Relaxed structures from a DFT study of CH2C adsorbed on Mo(111)

They can include metastable forms and reference structures, such as a clean host or a free molecule. Learned potentials proposed many of the starting structures, and made any amorphous part.

A slab (C2H2Mo84), relaxed in rev-vdW-DF2 with the first 42 atoms held:
88
Lattice="11.7814 0 0 -5.8907 10.203 0 0 0 25" pbc="T T F"
Mo 9.257 0.486 6
Mo 1.683 1.943 6
Mo 5.891 3.401 6
Mo -1.683 4.859 6
Mo 2.525 6.316 6
Mo 6.732 7.774 6
Mo -0.841 9.231 6
Mo 6.732 0.972 6.909
Mo -0.841 2.429 6.909
Mo 3.366 3.887 6.909
Mo 7.574 5.344 6.909
Mo 0 6.802 6.909
Mo 4.208 8.26 6.909
Mo -3.366 9.717 6.909
Mo 0 0 7.818
Mo 4.208 1.458 7.818
Mo 8.415 2.915 7.818
Mo 0.842 4.373 7.818
Mo 5.049 5.83 7.818
Mo -2.525 7.288 7.818
Mo 1.683 8.745 7.818
Mo 9.257 0.486 8.727
Mo 1.683 1.943 8.727
Mo 5.891 3.401 8.727
Mo -1.683 4.859 8.727
Mo 2.525 6.316 8.727
Mo 6.732 7.774 8.727
Mo -0.841 9.231 8.727
Mo 6.732 0.972 9.636
Mo -0.841 2.429 9.636
Mo 3.366 3.887 9.636
Mo 7.574 5.344 9.636
Mo 0 6.802 9.636
Mo 4.208 8.26 9.636
Mo -3.366 9.717 9.636
Mo 0 0 10.545
Mo 4.208 1.458 10.545
Mo 8.415 2.915 10.545
Mo 0.842 4.373 10.545
Mo 5.049 5.83 10.545
Mo -2.525 7.288 10.545
Mo 1.683 8.745 10.545
Mo 9.254 0.481 11.465
Mo 1.686 1.95 11.459
Mo 5.888 3.409 11.474
Mo -1.688 4.861 11.464
Mo 2.522 6.314 11.466
Mo 6.725 7.776 11.46
Mo -0.832 9.231 11.464
Mo 6.729 0.972 12.402
Mo -0.852 2.421 12.39
Mo 3.368 3.887 12.417
Mo 7.571 5.343 12.397
Mo 0.001 6.796 12.397
Mo 4.207 8.251 12.403
Mo -3.366 9.719 12.388
Mo 0.005 0.011 13.283
Mo 4.207 1.457 13.287
Mo 8.407 2.918 13.295
Mo 0.824 4.362 13.287
Mo 5.036 5.842 13.305
Mo -2.535 7.292 13.278
Mo 1.699 8.723 13.307
Mo 9.221 0.49 14.278
Mo 1.664 1.958 14.266
Mo 5.903 3.399 14.296
Mo -1.703 4.845 14.278
Mo 2.481 6.276 14.329
Mo 6.75 7.767 14.267
Mo -0.834 9.241 14.278
Mo 6.714 0.976 15.032
Mo -0.872 2.421 15.019
Mo 7.566 5.342 15.037
Mo -0.09 6.817 15.013
Mo -3.365 9.724 15.006
Mo 3.376 3.784 15.056
Mo 4.308 8.363 15.064
Mo 0.772 4.393 15.748
Mo 0.043 0.049 15.768
Mo 4.205 1.434 15.762
Mo 8.407 2.917 15.755
Mo 5.041 5.868 15.765
Mo -2.546 7.31 15.752
Mo 1.699 8.662 15.781
C 3.104 7.056 16.255
C 2.717 5.682 16.58
H 3.564 4.979 17.003
H 1.899 5.567 17.35

A slab (C2H2Mo84), relaxed in rev-vdW-DF2 with the first 42 atoms held:
88
Lattice="11.7814 0 0 -5.8907 10.203 0 0 0 25" pbc="T T F"
Mo 9.257 0.486 6
Mo 1.683 1.943 6
Mo 5.891 3.401 6
Mo -1.683 4.859 6
Mo 2.525 6.316 6
Mo 6.732 7.774 6
Mo -0.841 9.231 6
Mo 6.732 0.972 6.909
Mo -0.841 2.429 6.909
Mo 3.366 3.887 6.909
Mo 7.574 5.344 6.909
Mo 0 6.802 6.909
Mo 4.208 8.26 6.909
Mo -3.366 9.717 6.909
Mo 0 0 7.818
Mo 4.208 1.458 7.818
Mo 8.415 2.915 7.818
Mo 0.842 4.373 7.818
Mo 5.049 5.83 7.818
Mo -2.525 7.288 7.818
Mo 1.683 8.745 7.818
Mo 9.257 0.486 8.727
Mo 1.683 1.943 8.727
Mo 5.891 3.401 8.727
Mo -1.683 4.859 8.727
Mo 2.525 6.316 8.727
Mo 6.732 7.774 8.727
Mo -0.841 9.231 8.727
Mo 6.732 0.972 9.636
Mo -0.841 2.429 9.636
Mo 3.366 3.887 9.636
Mo 7.574 5.344 9.636
Mo 0 6.802 9.636
Mo 4.208 8.26 9.636
Mo -3.366 9.717 9.636
Mo 0 0 10.545
Mo 4.208 1.458 10.545
Mo 8.415 2.915 10.545
Mo 0.842 4.373 10.545
Mo 5.049 5.83 10.545
Mo -2.525 7.288 10.545
Mo 1.683 8.745 10.545
Mo 9.253 0.493 11.464
Mo 1.682 1.938 11.464
Mo 5.893 3.399 11.467
Mo -1.682 4.865 11.463
Mo 2.517 6.317 11.454
Mo 6.738 7.771 11.467
Mo -0.843 9.226 11.47
Mo 6.735 0.968 12.407
Mo -0.846 2.434 12.403
Mo 3.371 3.875 12.391
Mo 7.569 5.337 12.382
Mo -0.008 6.795 12.405
Mo 4.207 8.262 12.392
Mo -3.361 9.708 12.405
Mo 11.775 0.002 13.285
Mo 4.208 1.439 13.293
Mo 8.413 2.938 13.297
Mo 0.845 4.364 13.288
Mo 5.015 5.832 13.271
Mo -2.533 7.259 13.323
Mo 1.675 8.751 13.287
Mo 9.232 0.512 14.288
Mo 1.697 1.922 14.282
Mo 5.903 3.357 14.289
Mo -1.683 4.828 14.346
Mo 2.515 6.323 14.259
Mo 6.729 7.812 14.277
Mo -0.853 9.215 14.299
Mo 6.737 0.957 15.041
Mo -0.809 2.383 15.031
Mo 3.365 3.873 15.006
Mo 7.38 5.378 15.013
Mo 0.046 6.815 15.025
Mo 4.203 8.267 15.004
Mo -3.36 9.708 15.043
Mo 4.197 1.437 15.75
Mo 0.885 4.368 15.736
Mo 5.868 10.2 15.749
Mo 8.516 2.969 15.847
Mo 4.971 5.848 15.752
Mo -2.505 7.217 15.775
Mo 1.681 8.755 15.753
C -2.71 5.052 16.244
C 9.225 4.388 17.5
H -1.555 4.142 17.882
H 8.466 4.533 18.282

A slab (C2H2Mo84), relaxed in rev-vdW-DF2 with the first 42 atoms held:
88
Lattice="11.7814 0 0 -5.8907 10.203 0 0 0 25" pbc="T T F"
Mo 9.257 0.486 6
Mo 1.683 1.943 6
Mo 5.891 3.401 6
Mo -1.683 4.859 6
Mo 2.525 6.316 6
Mo 6.732 7.774 6
Mo -0.841 9.231 6
Mo 6.732 0.972 6.909
Mo -0.841 2.429 6.909
Mo 3.366 3.887 6.909
Mo 7.574 5.344 6.909
Mo 0 6.802 6.909
Mo 4.208 8.26 6.909
Mo -3.366 9.717 6.909
Mo 0 0 7.818
Mo 4.208 1.458 7.818
Mo 8.415 2.915 7.818
Mo 0.842 4.373 7.818
Mo 5.049 5.83 7.818
Mo -2.525 7.288 7.818
Mo 1.683 8.745 7.818
Mo 9.257 0.486 8.727
Mo 1.683 1.943 8.727
Mo 5.891 3.401 8.727
Mo -1.683 4.859 8.727
Mo 2.525 6.316 8.727
Mo 6.732 7.774 8.727
Mo -0.841 9.231 8.727
Mo 6.732 0.972 9.636
Mo -0.841 2.429 9.636
Mo 3.366 3.887 9.636
Mo 7.574 5.344 9.636
Mo 0 6.802 9.636
Mo 4.208 8.26 9.636
Mo -3.366 9.717 9.636
Mo 0 0 10.545
Mo 4.208 1.458 10.545
Mo 8.415 2.915 10.545
Mo 0.842 4.373 10.545
Mo 5.049 5.83 10.545
Mo -2.525 7.288 10.545
Mo 1.683 8.745 10.545
Mo 9.258 0.49 11.47
Mo 1.678 1.945 11.46
Mo 5.889 3.405 11.461
Mo -1.687 4.856 11.463
Mo 2.536 6.313 11.466
Mo 6.729 7.769 11.466
Mo -0.833 9.235 11.455
Mo 6.734 0.981 12.403
Mo -0.85 2.423 12.406
Mo 3.368 3.881 12.404
Mo 7.575 5.34 12.384
Mo 0.005 6.792 12.394
Mo 4.202 8.252 12.406
Mo -3.376 9.713 12.387
Mo 11.766 0.004 13.292
Mo 4.201 1.448 13.286
Mo 8.396 2.928 13.3
Mo 0.837 4.368 13.287
Mo 5.067 5.811 13.316
Mo -2.507 7.306 13.268
Mo 1.686 8.742 13.286
Mo 9.251 0.508 14.305
Mo 1.67 1.938 14.273
Mo 5.894 3.378 14.345
Mo -1.676 4.815 14.277
Mo 2.528 6.31 14.29
Mo 6.696 7.8 14.281
Mo -0.839 9.224 14.256
Mo 6.728 0.911 15.029
Mo -0.853 2.412 15.044
Mo 3.311 3.865 15.025
Mo 7.689 5.482 15.015
Mo 0.003 6.788 15.007
Mo 4.187 8.249 15.036
Mo -3.379 9.719 15.005
Mo 11.768 0.009 15.748
Mo 4.158 1.422 15.734
Mo -2.487 7.336 15.746
Mo 1.684 8.73 15.75
Mo 8.281 2.893 15.848
Mo 0.837 4.375 15.753
Mo 5.057 5.762 15.773
C 6.554 4.191 16.247
C 6.838 3.562 17.499
H 6.197 2.752 17.875
H 7.345 4.137 18.288

A slab (C2H2Mo84), relaxed in rev-vdW-DF2 with the first 42 atoms held:
88
Lattice="11.7814 0 0 -5.8907 10.203 0 0 0 25" pbc="T T F"
Mo 9.257 0.486 6
Mo 1.683 1.943 6
Mo 5.891 3.401 6
Mo -1.683 4.859 6
Mo 2.525 6.316 6
Mo 6.732 7.774 6
Mo -0.841 9.231 6
Mo 6.732 0.972 6.909
Mo -0.841 2.429 6.909
Mo 3.366 3.887 6.909
Mo 7.574 5.344 6.909
Mo 0 6.802 6.909
Mo 4.208 8.26 6.909
Mo -3.366 9.717 6.909
Mo 0 0 7.818
Mo 4.208 1.458 7.818
Mo 8.415 2.915 7.818
Mo 0.842 4.373 7.818
Mo 5.049 5.83 7.818
Mo -2.525 7.288 7.818
Mo 1.683 8.745 7.818
Mo 9.257 0.486 8.727
Mo 1.683 1.943 8.727
Mo 5.891 3.401 8.727
Mo -1.683 4.859 8.727
Mo 2.525 6.316 8.727
Mo 6.732 7.774 8.727
Mo -0.841 9.231 8.727
Mo 6.732 0.972 9.636
Mo -0.841 2.429 9.636
Mo 3.366 3.887 9.636
Mo 7.574 5.344 9.636
Mo 0 6.802 9.636
Mo 4.208 8.26 9.636
Mo -3.366 9.717 9.636
Mo 0 0 10.545
Mo 4.208 1.458 10.545
Mo 8.415 2.915 10.545
Mo 0.842 4.373 10.545
Mo 5.049 5.83 10.545
Mo -2.525 7.288 10.545
Mo 1.683 8.745 10.545
Mo 9.259 0.484 11.467
Mo 1.684 1.95 11.463
Mo 5.883 3.402 11.454
Mo -1.677 4.856 11.466
Mo 2.523 6.311 11.47
Mo 6.728 7.78 11.464
Mo -0.843 9.226 11.464
Mo 6.737 0.959 12.391
Mo -0.846 2.422 12.382
Mo 3.358 3.88 12.405
Mo 7.573 5.347 12.392
Mo 0.005 6.793 12.405
Mo 4.21 8.256 12.407
Mo -3.371 9.722 12.403
Mo -0.002 0.023 13.297
Mo 4.211 1.449 13.288
Mo 8.381 2.917 13.27
Mo 0.833 4.344 13.323
Mo 5.041 5.836 13.287
Mo -2.531 7.29 13.285
Mo 1.683 8.727 13.293
Mo 9.268 0.442 14.289
Mo 1.682 1.913 14.349
Mo 5.881 3.408 14.259
Mo -1.686 4.897 14.277
Mo 2.513 6.3 14.299
Mo 6.708 7.8 14.288
Mo -0.828 9.21 14.282
Mo 6.732 0.957 15.005
Mo -1.036 2.462 15.011
Mo 3.412 3.9 15.025
Mo 7.569 5.352 15.004
Mo 0.006 6.792 15.043
Mo 4.212 8.245 15.04
Mo -3.334 9.67 15.031
Mo 4.251 1.452 15.735
Mo -2.547 7.285 15.749
Mo 1.672 8.724 15.75
Mo 0.098 0.053 15.847
Mo 8.336 2.933 15.751
Mo 0.86 4.301 15.775
Mo 5.047 5.84 15.753
C 0.652 2.137 16.245
C 0.797 1.474 17.503
H 1.792 1.223 17.893
H 0.032 1.621 18.278

A slab (C2H2Mo84), relaxed in rev-vdW-DF2 with the first 42 atoms held:
88
Lattice="11.7814 0 0 -5.8907 10.203 0 0 0 25" pbc="T T F"
Mo 9.257 0.486 6
Mo 1.683 1.943 6
Mo 5.891 3.401 6
Mo -1.683 4.859 6
Mo 2.525 6.316 6
Mo 6.732 7.774 6
Mo -0.841 9.231 6
Mo 6.732 0.972 6.909
Mo -0.841 2.429 6.909
Mo 3.366 3.887 6.909
Mo 7.574 5.344 6.909
Mo 0 6.802 6.909
Mo 4.208 8.26 6.909
Mo -3.366 9.717 6.909
Mo 0 0 7.818
Mo 4.208 1.458 7.818
Mo 8.415 2.915 7.818
Mo 0.842 4.373 7.818
Mo 5.049 5.83 7.818
Mo -2.525 7.288 7.818
Mo 1.683 8.745 7.818
Mo 9.257 0.486 8.727
Mo 1.683 1.943 8.727
Mo 5.891 3.401 8.727
Mo -1.683 4.859 8.727
Mo 2.525 6.316 8.727
Mo 6.732 7.774 8.727
Mo -0.841 9.231 8.727
Mo 6.732 0.972 9.636
Mo -0.841 2.429 9.636
Mo 3.366 3.887 9.636
Mo 7.574 5.344 9.636
Mo 0 6.802 9.636
Mo 4.208 8.26 9.636
Mo -3.366 9.717 9.636
Mo 0 0 10.545
Mo 4.208 1.458 10.545
Mo 8.415 2.915 10.545
Mo 0.842 4.373 10.545
Mo 5.049 5.83 10.545
Mo -2.525 7.288 10.545
Mo 1.683 8.745 10.545
Mo 9.258 0.487 11.471
Mo 1.679 1.942 11.474
Mo 5.896 3.4 11.467
Mo -1.683 4.857 11.471
Mo 2.524 6.316 11.462
Mo 6.73 7.775 11.462
Mo -0.845 9.233 11.463
Mo 6.733 0.973 12.396
Mo -0.848 2.428 12.364
Mo 3.356 3.885 12.397
Mo 7.574 5.334 12.395
Mo 0 6.8 12.392
Mo 4.213 8.258 12.388
Mo -3.376 9.715 12.395
Mo 11.764 0.02 13.316
Mo 4.204 1.46 13.295
Mo 8.449 2.908 13.313
Mo 0.815 4.355 13.3
Mo 5.049 5.819 13.284
Mo -2.529 7.297 13.29
Mo 1.674 8.75 13.288
Mo 1.674 1.939 14.239
Mo 9.27 0.469 14.256
Mo 5.886 3.4 14.283
Mo -1.69 4.894 14.258
Mo 2.527 6.329 14.255
Mo 6.734 7.76 14.254
Mo -0.85 9.244 14.271
Mo 6.747 0.967 15.016
Mo 3.342 3.886 15.02
Mo 7.583 5.337 15.02
Mo -0.002 6.81 15.018
Mo 4.191 8.222 15.011
Mo -3.371 9.713 15.029
Mo -0.831 2.442 15.146
Mo 4.208 1.463 15.743
Mo 5.047 5.831 15.741
Mo -2.548 7.297 15.749
Mo 1.653 8.744 15.745
Mo 8.358 2.924 15.763
Mo 0.864 4.452 15.79
Mo 5.91 10.073 15.9
C -0.089 1.499 16.925
C -0.017 2.857 17.302
H 1.057 3.197 17.498
H -0.692 3.244 18.079
